Relaxed point defects in Mg3S6In2 (P-3m1)

Each is one defect in a periodic cell, named by the atoms that it adds and removes. Nearby atoms may have rearranged, and its site needn't be the most stable one. Unless it was free, the lattice is the bulk crystal's, which may come from another functional.

S in place of one Mg atom (In14Mg20S43, charge -2), relaxed in r2SCAN+rVV10:
77
Lattice="7.6184 6.5977 0 -1.9046 9.8966 0 0 0 18.6469" pbc="T T T"
Mg 3.886 6.584 0.046
Mg -0.088 6.687 0.001
Mg 3.83 13.213 0.037
Mg 1.909 3.471 0.125
Mg 2.064 9.774 0.132
S 0.072 2.355 1.544
S 5.686 5.466 1.547
S 1.953 5.561 1.498
S 3.906 8.808 1.537
S 5.767 12.122 1.516
S 0.167 8.771 1.555
S 2.065 12.147 1.63
Mg 5.843 7.674 2.864
Mg 0.048 11.014 2.855
Mg 5.776 14.359 2.875
Mg 0.051 4.419 2.975
Mg 3.923 4.422 3.006
Mg 1.946 7.725 3
Mg 3.894 11.048 3.031
S -1.822 9.921 4.247
S 1.981 3.318 4.289
S 0.04 6.607 4.301
S 3.879 6.639 4.292
S 1.957 9.934 4.309
S 5.773 9.876 4.295
S 3.928 13.236 4.36
In 1.926 3.298 6.641
In 3.816 6.602 6.646
In -1.893 9.892 6.604
In 5.721 9.889 6.648
In 0.004 6.58 6.655
In 1.919 9.9 6.662
In 3.841 13.19 6.708
S 0.02 2.182 7.815
S 1.922 5.496 7.838
S 5.736 5.519 7.838
S 0 8.792 7.82
S 3.82 8.795 7.846
S 1.915 12.099 7.858
S 5.745 12.063 7.876
S 5.584 14.182 10.746
S -0.094 4.316 10.839
S 3.648 4.327 10.849
S 5.539 7.648 10.753
S 1.763 7.672 10.848
S -0.121 10.94 10.855
S 3.642 10.909 10.851
In 7.428 6.495 11.911
In -0.142 6.531 11.991
In 3.665 6.541 12.008
In 5.593 9.825 11.966
In 3.673 13.125 11.972
In 1.772 3.209 12.098
In 1.747 9.833 12.105
S -0.035 6.515 14.345
S 7.528 6.58 14.26
S 5.567 9.872 14.327
S 3.83 13.236 14.322
S 3.737 6.582 14.359
S 1.828 3.242 14.461
S 1.737 9.915 14.469
Mg 2.015 12.192 15.627
Mg -0.219 2.169 15.661
Mg 1.891 5.483 15.739
Mg -0.214 8.657 15.706
Mg 3.641 8.796 15.721
Mg 5.682 12.005 15.705
Mg 5.706 5.551 15.775
S 5.399 7.76 17.085
S 5.587 14.025 17.077
S 0.028 4.345 17.17
S 3.837 4.484 17.175
S 1.765 7.694 17.172
S -1.086 10.444 17.195
S 3.884 10.958 17.213
S 0.69 11.367 17.518
Mg 5.792 9.823 18.635

S in place of one Mg atom (In14Mg20S43, charge -4), loosely relaxed in r2SCAN+rVV10:
77
Lattice="7.6184 6.5977 0 -1.9046 9.8966 0 0 0 18.6469" pbc="T T T"
Mg 3.79 6.615 0.026
Mg 0.024 0.068 0.115
Mg 1.883 3.234 0.141
Mg 1.858 9.914 0.098
S -0.349 2.389 1.166
S 0.021 8.604 1.326
S 2.147 12.191 1.323
S 1.933 5.455 1.416
S 5.724 5.561 1.426
S 3.707 8.805 1.466
S 5.714 12.169 1.459
S -0.042 11.082 2.83
Mg 0.016 4.328 2.894
Mg 5.788 7.732 2.948
Mg 3.871 4.324 2.974
Mg 5.851 14.338 2.998
Mg 1.952 7.764 3.139
Mg 3.779 11.024 3.113
S 1.925 2.972 3.958
S -1.561 10.117 3.98
S 5.766 9.898 4.221
S 0.089 6.512 4.307
S 3.888 6.529 4.263
S 3.916 13.253 4.326
S 2.157 9.794 4.569
In 7.324 6.55 6.513
In 2.281 3.509 6.569
In 5.838 9.788 6.631
In 3.741 6.279 6.718
In -0.048 6.63 6.732
In 3.622 13.199 6.759
In 1.994 9.737 6.924
S 0.249 2.295 7.655
S 5.643 12.029 7.732
S 4.021 8.592 7.845
S -0.123 8.828 7.825
S 1.972 11.883 8.097
S 5.509 5.312 8.215
S 1.735 5.759 8.165
S -0.021 4.38 10.809
S 3.783 4.376 10.772
S 5.753 7.701 10.824
S 1.905 7.758 10.795
S 5.714 14.307 10.831
S -0.008 10.991 10.858
S 3.814 10.976 10.858
In 0.018 6.593 11.929
In 3.806 6.592 11.898
In 3.793 13.204 11.95
In 1.905 3.312 12.018
In -1.89 9.897 12.019
In 1.897 9.903 12.032
In 5.726 9.889 12.003
S -0.015 6.638 14.313
S 3.768 6.604 14.283
S 3.771 13.221 14.334
S 1.839 3.292 14.409
S 7.596 6.62 14.395
S 1.866 9.946 14.408
S 5.68 9.914 14.373
Mg 5.701 12.137 15.638
Mg -0.064 2.222 15.735
Mg 1.874 5.519 15.658
Mg 5.658 5.527 15.66
Mg -0.021 8.807 15.695
Mg 3.774 8.786 15.651
Mg 1.867 12.156 15.699
S 3.783 4.432 17.119
S -0.033 4.473 17.082
S 1.902 7.713 17.109
S 5.627 7.681 17.089
S 3.78 11.022 17.096
S 5.685 14.325 17.102
S -0.026 11.02 17.204
Mg 0.017 6.519 18.642
Mg 5.495 10.026 18.622
Mg 3.887 13.298 18.634

S in place of one Mg atom (In14Mg20S43, charge +1, atomic moments summing to 0.7 μB), loosely relaxed in r2SCAN+rVV10:
77
Lattice="7.6184 6.5977 0 -1.9046 9.8966 0 0 0 18.6469" pbc="T T T"
Mg 0.071 6.442 0.002
S -1.677 9.491 0.001
Mg 3.694 13.175 0.074
S -0.21 8.844 1.321
S 5.678 12.132 1.441
S -0.004 2.295 1.495
S 1.897 5.523 1.489
S 3.749 8.787 1.464
S 1.855 12.05 1.478
S 5.552 5.42 1.561
Mg 5.763 7.681 2.926
Mg 3.771 4.331 3.042
Mg -0.036 4.391 2.97
Mg 3.783 10.942 2.964
Mg -0.073 11.093 2.99
Mg 5.57 14.216 3.03
Mg 2.128 7.537 3.126
S 0.007 6.625 4.187
S 1.832 9.825 4.163
S -1.894 9.851 4.226
S 5.687 9.869 4.24
S 1.858 3.32 4.314
S 3.752 13.089 4.316
S 3.95 6.516 4.354
In 1.852 9.892 6.549
In -0.02 6.607 6.573
In 7.579 6.595 6.606
In 5.688 9.9 6.612
In 1.878 3.299 6.688
In 3.792 6.598 6.727
In 3.78 13.187 6.693
S -0.044 2.184 7.797
S 1.856 5.509 7.818
S 5.719 5.487 7.846
S -0.025 8.794 7.758
S 3.76 8.84 7.784
S 1.87 12.05 7.805
S 5.729 12.094 7.785
S 0.027 4.467 10.837
S 1.886 7.729 10.829
S 5.723 7.704 10.794
S -0.011 11.033 10.833
S 3.816 11.078 10.83
S 3.836 4.409 10.857
S 5.725 14.332 10.876
In 5.725 9.925 11.907
In 0.004 0.049 12.027
In 1.911 3.332 12.007
In 3.81 6.638 11.962
In 1.918 9.937 11.958
In 0.005 6.644 12.059
In 3.835 13.247 12.072
S 3.743 6.586 14.337
S 5.748 9.73 14.278
S 1.988 9.954 14.334
S 1.909 3.298 14.378
S -0.033 6.609 14.448
S -1.881 9.862 14.407
S 3.912 13.247 14.461
Mg 5.741 11.823 15.495
Mg 3.813 8.766 15.641
Mg 0.122 8.884 15.61
Mg 1.963 12.162 15.628
Mg 0.035 2.137 15.695
Mg 1.897 5.481 15.665
Mg 5.633 5.616 15.659
S -0.017 4.4 17.143
S 5.628 7.742 17.127
S 0.161 11.079 17.088
S 3.808 4.435 17.181
S 1.859 7.73 17.191
S 3.897 11.065 17.156
S 5.754 14.503 17.319
Mg 1.89 3.265 18.643
Mg 3.832 6.607 18.637
Mg 5.727 9.854 18.638
Mg 1.998 9.96 18.55

S in place of one Mg atom (In14Mg20S43, charge -1, atomic moments summing to 0.7 μB), loosely relaxed in r2SCAN+rVV10:
77
Lattice="7.6184 6.5977 0 -1.9046 9.8966 0 0 0 18.6469" pbc="T T T"
Mg -0.053 6.673 0.03
Mg 5.763 9.873 0.017
Mg 3.833 13.234 0.035
Mg 1.946 3.429 0.125
Mg 3.868 6.564 0.068
Mg 2.056 9.714 0.212
S 0.066 2.345 1.52
S 5.662 5.448 1.534
S 1.935 5.554 1.488
S 3.91 8.803 1.54
S 5.735 12.115 1.489
S 0.147 8.747 1.567
S 1.976 12.122 1.551
Mg 5.824 7.655 2.892
Mg 0.027 10.993 2.893
Mg 5.754 14.346 2.894
Mg 0.04 4.42 2.983
Mg 3.889 4.411 3.002
Mg 1.926 7.705 3.036
Mg 3.871 11.029 3.026
S 1.961 3.303 4.274
S 0.013 6.596 4.298
S 3.863 6.622 4.289
S -1.843 9.905 4.251
S 1.947 9.927 4.302
S 5.763 9.87 4.275
S 3.892 13.214 4.32
In 1.914 3.286 6.634
In 3.808 6.59 6.648
In -1.895 9.879 6.617
In 5.721 9.882 6.637
In -0.004 6.577 6.658
In 1.91 9.886 6.662
In 3.824 13.177 6.679
S 0.012 2.174 7.808
S 1.91 5.482 7.826
S 5.729 5.498 7.822
S -0.002 8.783 7.824
S 3.821 8.786 7.833
S 1.906 12.087 7.841
S 5.728 12.063 7.852
S -0.063 4.313 10.83
S 3.681 4.325 10.847
S 5.615 7.617 10.83
S 1.821 7.654 10.821
S 3.693 10.924 10.819
S 5.625 14.241 10.795
S -0.097 10.938 10.866
In -0.093 6.529 11.96
In 3.699 6.526 12.018
In 7.512 6.515 12.021
In 1.806 9.824 12.038
In 5.623 9.832 11.958
In 3.712 13.13 11.958
In 1.808 3.214 12.084
S -0.014 6.523 14.323
S 5.548 9.924 14.325
S 3.839 13.281 14.316
S 3.751 6.592 14.376
S 7.579 6.617 14.389
S 1.777 9.929 14.409
S 1.826 3.255 14.458
Mg -0.249 2.255 15.634
Mg 2.016 12.215 15.579
Mg 1.886 5.49 15.727
Mg -0.108 8.652 15.662
Mg 3.651 8.816 15.697
Mg 5.691 12.076 15.682
Mg 5.689 5.568 15.773
S 5.384 7.773 17.121
S 5.659 14.15 17.085
S 0.01 4.367 17.176
S 3.797 4.426 17.181
S 1.788 7.681 17.164
S 3.826 11.038 17.184
S 0.605 0.751 17.45
S 0.67 11.07 17.378

S in place of one In atom (In13Mg21S43, charge +1), loosely relaxed in r2SCAN+rVV10:
77
Lattice="7.6184 6.5977 0 -1.9046 9.8966 0 0 0 18.6469" pbc="T T T"
S 3.774 8.809 1.446
S 5.727 12.032 1.443
S 1.962 12.13 1.442
S 0.008 2.14 1.548
S 1.913 5.488 1.485
S 5.77 5.525 1.55
S -0.028 8.811 1.528
Mg 0.152 11.073 2.819
Mg 5.721 14.126 2.824
Mg 5.586 7.771 2.86
Mg 0.014 4.381 2.984
Mg 3.816 4.399 2.99
Mg 1.916 7.68 2.973
Mg 3.829 10.995 2.984
S -0.013 6.613 4.247
S 1.891 9.898 4.237
S 1.902 3.261 4.273
S 3.837 6.593 4.277
S 5.729 9.867 4.285
S 3.837 13.213 4.273
S -1.825 9.855 4.535
S 7.615 6.596 6.462
In -0.048 6.581 6.623
In 1.899 9.941 6.61
In 1.882 3.302 6.657
In 3.805 6.589 6.663
In 5.707 9.872 6.674
In 3.804 13.211 6.659
S -0.117 8.874 7.679
S 1.862 5.519 7.804
S 5.683 5.486 7.844
S 3.759 8.8 7.809
S 1.894 12.104 7.818
S 5.698 12.089 7.827
S 0.009 2.225 7.851
S -0.003 4.398 10.845
S 3.806 4.406 10.839
S 1.885 7.704 10.84
S 5.706 7.703 10.844
S -0.003 11 10.846
S 5.715 14.302 10.844
S 3.804 10.996 10.855
In 1.906 3.301 12.016
In -0.008 6.594 12.022
In 3.8 6.607 12.01
In 7.615 6.603 12.017
In 1.898 9.899 12.022
In 5.714 9.897 12.021
In 3.81 13.202 12.013
S 0.001 0.005 14.396
S 1.908 3.303 14.394
S -0.002 6.6 14.399
S 3.807 6.603 14.388
S 1.902 9.898 14.397
S 5.717 9.898 14.395
S 3.808 13.204 14.389
Mg 0.003 2.2 15.666
Mg 1.907 5.502 15.66
Mg 5.717 5.504 15.662
Mg -0.003 8.801 15.668
Mg 3.811 8.799 15.659
Mg 1.908 12.098 15.66
Mg 5.711 12.098 15.659
S 0.009 4.377 17.196
S 3.832 4.416 17.195
S 1.89 7.699 17.194
S 5.715 7.692 17.2
S 0.001 11.004 17.203
S 3.812 10.993 17.168
S 5.722 14.293 17.2
Mg 1.924 3.319 18.618
Mg 0.02 6.577 18.618
Mg 3.795 6.597 18.623
Mg -1.899 9.893 18.641
Mg 1.907 9.906 18.598
Mg 5.707 9.879 18.596
Mg 3.831 13.188 18.594

Mg in place of one S atom (In14Mg22S41, charge +2), loosely relaxed in r2SCAN+rVV10:
77
Lattice="7.6184 6.5977 0 -1.9046 9.8966 0 0 0 18.6469" pbc="T T T"
Mg 5.716 16.474 0.011
S 3.728 8.845 1.442
S 1.978 12.164 1.448
S 1.926 5.488 1.503
S 5.756 5.488 1.537
S -0.031 8.766 1.544
S 5.721 12.039 1.47
S 0.003 2.045 1.933
Mg 0.299 10.963 2.74
Mg 5.405 7.679 2.759
Mg 5.711 14.163 2.843
Mg 0.023 4.549 2.924
Mg 3.866 4.41 2.972
Mg 1.879 7.7 3.031
Mg 3.807 11.049 2.96
S -0.047 6.641 4.343
S 3.789 6.571 4.299
S 1.928 9.922 4.294
S 3.863 13.227 4.339
S 1.984 3.314 4.401
S 5.643 9.904 4.386
Mg 0.005 2.025 4.647
In 5.697 15.933 5.714
In 3.884 6.549 6.699
In 1.803 9.828 6.692
In 0.034 6.523 6.754
In 5.599 9.887 6.845
In 3.8 13.128 6.755
In 1.98 3.302 6.861
S -0.012 1.939 7.285
S 5.891 5.517 7.643
S -0.204 8.804 7.631
S 1.957 5.498 7.924
S 3.705 8.725 7.883
S 1.941 12.003 7.926
S 5.733 12.06 7.939
S 5.718 7.717 10.841
S -0.011 11.017 10.847
S 0.002 4.39 10.863
S 3.812 4.414 10.86
S 1.886 7.715 10.868
S 3.81 10.995 10.882
S 5.718 14.316 10.854
In -0.003 0.017 12.021
In 1.914 3.305 12.035
In -0.011 6.596 12.021
In 3.813 6.623 12.01
In 1.885 9.916 12.027
In 5.719 9.895 12.042
In 3.82 13.209 12.012
S 0.006 0.034 14.41
S 1.897 3.322 14.419
S -0.002 6.607 14.405
S 3.822 6.631 14.397
S 1.882 9.923 14.411
S 5.722 9.911 14.423
S 3.813 13.228 14.391
Mg 1.915 5.528 15.63
Mg 5.731 5.528 15.64
Mg -0.015 8.807 15.649
Mg 3.8 8.824 15.632
Mg 1.908 12.131 15.625
Mg 5.708 12.12 15.634
Mg 0.002 2.216 15.685
S 3.843 4.45 17.18
S 1.889 7.71 17.19
S 3.785 11.03 17.163
S 5.727 14.302 17.208
S 0.005 4.368 17.265
S 5.734 7.728 17.273
S -0.027 11.036 17.282
Mg 1.902 9.906 18.548
Mg 2.001 3.387 18.57
Mg 0.024 6.593 18.599
Mg 3.778 6.619 18.577
Mg 5.619 9.948 18.55
Mg 3.832 13.224 18.563

Mg in place of one S atom (In14Mg22S41, charge +4), relaxed in r2SCAN+rVV10:
77
Lattice="7.6184 6.5977 0 -1.9046 9.8966 0 0 0 18.6469" pbc="T T T"
S 5.749 5.538 1.434
S 5.748 12.03 1.436
S 1.862 12.097 1.431
S 1.899 5.457 1.465
S -0.026 8.824 1.468
S 3.841 8.792 1.472
Mg 3.871 4.373 2.816
Mg 3.803 11.049 2.825
Mg 5.67 14.244 2.822
Mg 1.906 7.696 2.925
Mg 0.019 4.825 3.014
Mg 5.323 7.473 3.012
Mg 0.379 10.764 3.007
S 1.925 3.274 4.214
S 5.711 9.917 4.233
S 3.81 13.192 4.212
S 5.69 16.459 4.232
S -0.047 6.823 4.345
S 2.134 9.825 4.349
S 3.626 6.424 4.352
Mg -0.003 2.183 4.914
In 3.815 13.188 6.591
In 2.108 3.407 6.697
In 0.04 6.555 6.716
In 3.823 6.64 6.722
In 1.866 9.88 6.72
In 5.515 10.009 6.716
In 5.714 16.247 6.715
S 0.004 2.189 7.436
S 1.961 12.086 7.847
S 5.679 5.446 7.855
S 1.927 5.502 7.903
S 0.017 8.762 7.906
S 3.787 8.795 7.913
S 5.702 12.141 7.854
S -0.015 4.388 10.777
S 3.786 4.41 10.786
S 1.903 7.706 10.784
S 5.732 7.706 10.782
S -0.015 11.018 10.778
S 3.809 10.981 10.784
S 5.725 14.32 10.783
In 0.001 6.588 11.933
In 3.821 6.616 11.939
In 1.885 9.908 11.939
In 3.809 13.2 11.896
In 0.006 0.013 11.973
In 1.892 3.306 11.965
In 5.714 9.895 11.968
S 0.006 6.578 14.321
S 3.828 6.621 14.327
S 1.879 9.907 14.327
S 3.809 13.199 14.281
S 1.89 3.313 14.354
S -1.889 9.909 14.362
S 5.712 9.882 14.355
Mg 1.925 5.525 15.527
Mg 5.726 5.489 15.497
Mg 0.01 8.767 15.531
Mg 3.778 8.808 15.532
Mg 1.909 12.116 15.494
Mg 5.701 12.094 15.492
Mg 0 2.204 15.604
S 3.886 4.463 17.102
S 1.902 7.695 17.146
S 3.715 11.021 17.105
S 5.732 14.195 17.107
S 0.012 4.326 17.233
S 5.774 7.746 17.243
S -0.072 11.026 17.243
Mg 2.089 3.408 18.378
Mg 5.534 10 18.379
Mg 5.716 16.281 18.381
Mg 0.038 6.547 18.493
Mg 3.83 6.652 18.494
Mg 1.845 9.887 18.491
Mg 3.808 13.192 18.468

Mg in place of one S atom (In14Mg22S41, charge -2), loosely relaxed in r2SCAN+rVV10:
77
Lattice="7.6184 6.5977 0 -1.9046 9.8966 0 0 0 18.6469" pbc="T T T"
Mg 1.911 3.284 -0.002
Mg 0.025 6.564 0.005
Mg 1.916 9.865 0.002
S -0.022 2.165 1.421
S 1.924 5.462 1.445
S 5.71 5.455 1.446
S 0.008 8.759 1.444
S 1.921 12.038 1.444
S 3.823 8.743 1.468
S 5.724 12.062 1.453
Mg 3.827 4.356 2.944
Mg -0.066 4.296 2.993
Mg 1.903 7.65 2.97
Mg 5.708 7.674 3.023
Mg 3.8 10.927 3.007
Mg -0.05 10.954 2.951
Mg 5.71 14.248 2.96
S 1.924 3.272 4.136
S 0.002 6.516 4.197
S 3.829 13.147 4.246
S 5.687 16.412 4.216
S 3.771 6.507 4.292
S 1.876 9.846 4.267
S 5.66 9.83 4.324
In 1.932 2.567 6.434
In 0.059 6.382 6.567
In -1.546 10.151 6.617
In 4.005 13.194 6.631
In 3.847 6.32 6.678
In 6.001 9.442 6.743
In 2.059 9.727 6.659
S 1.83 4.925 7.633
S 5.973 5.558 7.712
S 0.134 8.542 7.742
S 2.159 11.997 7.747
S 3.788 8.485 7.83
S 5.799 11.923 7.791
Mg -0.003 3.602 8.993
S 1.089 1.585 9.916
S 5.66 14.453 10.769
S 3.709 4.549 10.86
S 5.407 7.893 10.896
S 3.875 11.165 10.866
S 1.743 8.024 10.957
S 0.048 4.544 11.232
In 7.519 6.876 11.707
In 2.162 2.852 11.951
In 3.763 13.389 11.964
In 3.547 6.743 12.069
In -0.111 6.887 12.097
In 1.745 10.355 12.112
In 5.608 10.041 12.155
S -1.838 9.943 14.137
S 1.903 3.322 14.36
S 3.815 6.586 14.422
S 3.822 13.208 14.351
S -0.011 6.632 14.453
S 2.02 9.846 14.483
S 5.725 9.894 14.503
Mg 0.069 2.168 15.615
Mg 5.784 5.506 15.598
Mg 0.047 8.841 15.647
Mg 1.881 12.08 15.643
Mg 1.919 5.474 15.677
Mg 3.835 8.758 15.742
Mg 5.707 12.105 15.709
S 5.743 7.649 17.146
S 5.709 14.317 17.149
S 0.018 4.398 17.184
S 3.814 4.362 17.168
S 1.92 7.671 17.216
S -0.025 10.965 17.171
S 3.834 10.996 17.217
Mg 3.814 6.545 18.642
Mg 5.73 9.875 18.638
Mg 3.802 13.169 18.64
Mg 5.709 16.468 18.645

Mg in place of one S atom (In14Mg22S41, charge -4), loosely relaxed in r2SCAN+rVV10:
77
Lattice="7.6184 6.5977 0 -1.9046 9.8966 0 0 0 18.6469" pbc="T T T"
Mg -1.843 9.876 -0.002
Mg 1.973 9.873 0.007
Mg 3.873 13.182 0.003
S 0.061 2.184 1.45
S 1.975 5.484 1.465
S 5.748 5.487 1.494
S 0.052 8.776 1.457
S 3.87 8.759 1.489
S 1.99 12.052 1.464
S 5.759 12.074 1.456
Mg 0.055 4.306 3.003
Mg 3.874 4.396 2.989
Mg 1.984 7.677 2.973
Mg 0.024 11 2.994
Mg 3.882 10.963 2.996
Mg 5.766 14.298 2.954
Mg 5.793 7.716 3.053
S 2.014 3.297 4.217
S 0.054 6.559 4.162
S -1.858 9.842 4.236
S 1.927 9.863 4.256
S 5.732 9.913 4.277
S 3.876 13.169 4.257
S 3.82 6.56 4.361
In -0.235 6.504 6.51
In 1.56 2.642 6.555
In 1.622 9.726 6.629
In 3.659 13.064 6.629
In 7.301 7.019 6.653
In 5.517 9.157 6.708
In 3.641 6.35 6.765
S 1.567 5.102 7.64
S 5.608 11.729 7.589
S -0.369 8.682 7.665
S 5.599 5.3 7.849
S 1.864 11.919 7.788
S 3.32 8.514 7.906
Mg -0.249 4.223 9.123
S 6.49 8.666 9.434
S 3.672 11.179 10.785
S 5.785 14.201 10.775
S 1.809 7.717 10.944
S -0.082 11.124 10.941
S 3.786 4.647 11.001
S -0.094 4.526 11.462
In 5.354 9.486 11.731
In 7.143 6.719 11.787
In 1.839 9.981 11.961
In 3.824 13.326 11.975
In 1.987 3.371 12.131
In 4.144 7.017 12.084
In -0.042 6.868 12.252
S -1.733 9.833 14.344
S 5.799 9.859 14.296
S 2.007 9.878 14.376
S 3.892 13.186 14.382
S 2.001 3.274 14.513
S 3.872 6.525 14.476
S 0.072 6.619 14.595
Mg 0.013 2.106 15.548
Mg 5.888 5.522 15.597
Mg 3.955 8.763 15.589
Mg 5.766 11.982 15.621
Mg 2.008 5.476 15.741
Mg 0.079 8.853 15.705
Mg 2.011 12.06 15.676
S 0.061 4.384 17.215
S 3.879 4.365 17.241
S 1.99 7.696 17.244
S 5.807 7.688 17.211
S 0.091 10.974 17.225
S 3.891 10.962 17.183
S 5.742 14.289 17.241
Mg 1.974 3.275 18.643
Mg 0.054 6.581 18.635
Mg 3.885 6.577 18.642
Mg 5.796 9.877 18.641

Mg in place of one S atom (In14Mg22S41, charge +3, atomic moments summing to 0.5 μB), relaxed in r2SCAN+rVV10:
77
Lattice="7.6184 6.5977 0 -1.9046 9.8966 0 0 0 18.6469" pbc="T T T"
S 1.916 5.483 1.432
S 5.743 5.52 1.421
S -0.02 8.801 1.442
S 3.818 8.794 1.445
S 1.897 12.097 1.406
S 5.736 12.054 1.414
Mg 3.861 4.368 2.841
Mg 1.904 7.696 2.949
Mg 3.802 11.042 2.85
Mg 5.674 14.246 2.851
Mg 0.023 4.744 2.953
Mg 5.382 7.514 2.979
Mg 0.308 10.799 2.958
S 1.894 3.256 4.119
S 5.716 9.898 4.182
S 3.808 13.186 4.23
S 5.692 16.464 4.199
S 3.67 6.456 4.327
S -0.039 6.75 4.316
S 2.072 9.847 4.329
Mg 0.004 2.183 4.875
In 3.789 13.183 6.626
In 2.181 3.444 6.656
In 0.038 6.56 6.703
In 3.804 6.62 6.714
In 1.867 9.881 6.72
In 5.504 10.02 6.69
In 5.697 16.235 6.706
S 0.028 2.204 7.354
S 5.646 5.444 7.878
S 1.909 5.55 7.933
S 0.023 8.755 7.905
S 3.778 8.771 7.906
S 1.982 12.042 7.91
S 5.709 12.163 7.857
S -0.013 4.388 10.789
S 3.788 4.409 10.795
S 1.904 7.71 10.804
S 5.734 7.705 10.795
S -0.016 11.02 10.792
S 3.811 10.983 10.802
S 5.723 14.318 10.794
In 0.001 6.589 11.94
In 3.82 6.614 11.946
In 1.885 9.91 11.95
In 3.809 13.202 11.909
In 0.008 0.009 11.981
In 1.896 3.309 11.975
In 5.716 9.895 11.978
S 0.003 6.578 14.326
S 3.831 6.62 14.332
S 1.878 9.913 14.335
S 3.81 13.201 14.29
S 0.015 0.017 14.366
S 1.887 3.312 14.361
S 5.715 9.882 14.362
Mg 1.923 5.524 15.545
Mg 5.729 5.492 15.519
Mg 0.009 8.772 15.548
Mg 3.781 8.808 15.548
Mg 1.906 12.12 15.518
Mg 5.701 12.092 15.514
Mg 0 2.205 15.626
S 3.879 4.454 17.095
S 1.902 7.697 17.126
S 3.73 11.019 17.094
S 5.728 14.209 17.097
S 0.011 4.333 17.232
S 5.77 7.741 17.24
S -0.065 11.026 17.242
Mg 2.09 3.408 18.416
Mg 5.534 9.998 18.412
Mg 5.718 16.283 18.418
Mg 0.036 6.565 18.512
Mg 3.82 6.641 18.516
Mg 1.862 9.882 18.512
Mg 3.812 13.19 18.493

Mg in place of one S atom (In14Mg22S41, charge -1, atomic moments summing to 0.6 μB), loosely relaxed in r2SCAN+rVV10:
77
Lattice="7.6184 6.5977 0 -1.9046 9.8966 0 0 0 18.6469" pbc="T T T"
S 0.001 2.147 1.421
S 5.728 12.057 1.45
S 1.929 5.442 1.466
S 5.719 5.446 1.472
S 3.831 8.731 1.465
S 0.012 8.755 1.456
S 1.924 12.037 1.462
Mg -0.013 4.304 2.928
Mg 1.924 7.647 2.949
Mg -0.03 10.942 2.942
Mg 5.727 14.242 2.947
Mg 3.841 4.341 2.952
Mg 5.73 7.647 2.969
Mg 3.795 10.933 2.953
S 1.926 3.244 4.176
S 0.017 6.512 4.184
S 5.693 9.831 4.235
S 5.708 16.41 4.241
S 3.793 6.498 4.298
S 1.899 9.832 4.262
S 3.858 13.119 4.271
In 1.862 2.635 6.486
In 0.064 6.421 6.537
In 5.991 9.381 6.58
In 2.066 9.687 6.638
In -1.668 10.1 6.646
In 3.953 13.074 6.648
In 3.901 6.291 6.669
S 1.838 5.002 7.66
S 0.097 8.583 7.743
S 5.953 5.426 7.767
S 3.877 8.492 7.799
S 5.874 11.762 7.754
S 2.076 11.934 7.774
Mg 0.05 3.863 9.107
S 0.974 1.708 9.833
S 5.665 14.488 10.783
S 3.691 4.543 10.862
S 5.374 7.911 10.913
S 3.846 11.196 10.867
S 1.731 8.013 10.953
S 0.024 4.594 11.358
In 7.509 6.927 11.696
In 2.133 2.852 11.944
In 3.76 13.42 11.974
In 3.531 6.733 12.083
In 1.709 10.346 12.086
In -0.129 6.954 12.164
In 5.554 10.056 12.179
S -1.835 9.948 14.126
S 1.917 3.314 14.359
S 3.811 6.583 14.433
S 3.832 13.214 14.356
S -0.004 6.649 14.502
S 2.022 9.851 14.453
S 5.721 9.892 14.521
Mg 0.077 2.165 15.606
Mg 5.787 5.51 15.596
Mg 0.054 8.859 15.649
Mg 1.892 12.076 15.631
Mg 1.925 5.464 15.681
Mg 3.829 8.758 15.74
Mg 5.706 12.104 15.716
S 0.026 4.392 17.194
S 3.82 4.36 17.18
S 5.751 7.642 17.154
S 1.93 7.673 17.23
S -0.01 10.963 17.17
S 3.832 10.995 17.222
S 5.708 14.32 17.16
Mg 1.92 3.274 18.626
Mg 3.823 6.541 18.627
Mg 0.025 6.568 18.632
Mg -1.898 9.864 18.63
Mg 1.919 9.862 18.635
Mg 5.74 9.863 18.621
Mg 3.81 13.17 18.627

Mg in place of one S atom (In14Mg22S41, charge -3, atomic moments summing to 0.6 μB), loosely relaxed in r2SCAN+rVV10:
77
Lattice="7.6184 6.5977 0 -1.9046 9.8966 0 0 0 18.6469" pbc="T T T"
Mg 1.947 3.27 0.004
Mg 3.85 6.573 0.002
Mg -1.874 9.871 0.004
Mg 1.941 9.863 0.008
Mg 5.76 9.874 0.002
Mg 3.851 13.177 0.004
S 0.035 2.178 1.434
S 5.737 12.074 1.439
S 1.948 5.474 1.457
S 5.725 5.476 1.485
S 3.837 8.747 1.475
S 0.023 8.771 1.454
S 1.959 12.043 1.45
Mg 0.037 4.307 2.985
Mg 3.856 4.39 2.989
Mg 1.956 7.672 2.979
Mg 5.766 7.698 3.027
Mg -0.002 10.985 2.991
Mg 3.832 10.96 2.973
Mg 5.746 14.292 2.965
S 1.988 3.284 4.212
S 0.032 6.544 4.168
S -1.887 9.846 4.241
S 5.693 9.909 4.214
S 3.861 13.154 4.248
S 1.901 9.857 4.261
S 3.805 6.554 4.354
In 1.653 2.612 6.548
In -0.19 6.462 6.523
In 5.533 9.153 6.583
In 1.671 9.696 6.641
In 3.72 13.04 6.623
In 7.374 7.033 6.661
In 3.674 6.315 6.755
S 1.615 5.053 7.647
S 5.658 11.664 7.602
S -0.321 8.645 7.676
S 5.672 5.307 7.807
S 1.932 11.899 7.8
S 3.393 8.492 7.885
Mg -0.191 4.061 9.061
S 6.503 8.548 9.602
S 3.797 11.146 10.831
S 5.758 14.39 10.838
S 3.86 4.661 10.974
S 1.886 7.785 10.951
S 0.017 11.194 10.952
S -0.049 4.61 11.372
In 7.283 6.871 11.814
In 5.481 9.498 11.813
In 1.911 10.036 12.002
In 3.866 13.322 12.005
In 2.025 3.476 12.134
In 4.135 6.996 12.099
In -0.007 6.943 12.217
S -1.808 9.858 14.316
S 5.762 9.857 14.307
S 1.972 9.882 14.4
S 3.855 13.188 14.399
S 1.966 3.279 14.5
S 3.808 6.524 14.475
S 0.033 6.62 14.555
Mg -0.005 2.123 15.594
Mg 5.807 5.522 15.625
Mg 3.903 8.749 15.626
Mg 5.733 12.012 15.642
Mg 1.954 5.472 15.748
Mg 0.036 8.833 15.707
Mg 1.969 12.064 15.695
S 0.026 4.379 17.194
S 3.856 4.365 17.231
S 1.949 7.694 17.234
S 5.769 7.683 17.201
S 0.045 10.974 17.2
S 3.865 10.961 17.178
S 5.723 14.301 17.214
Mg 0.023 6.58 18.645
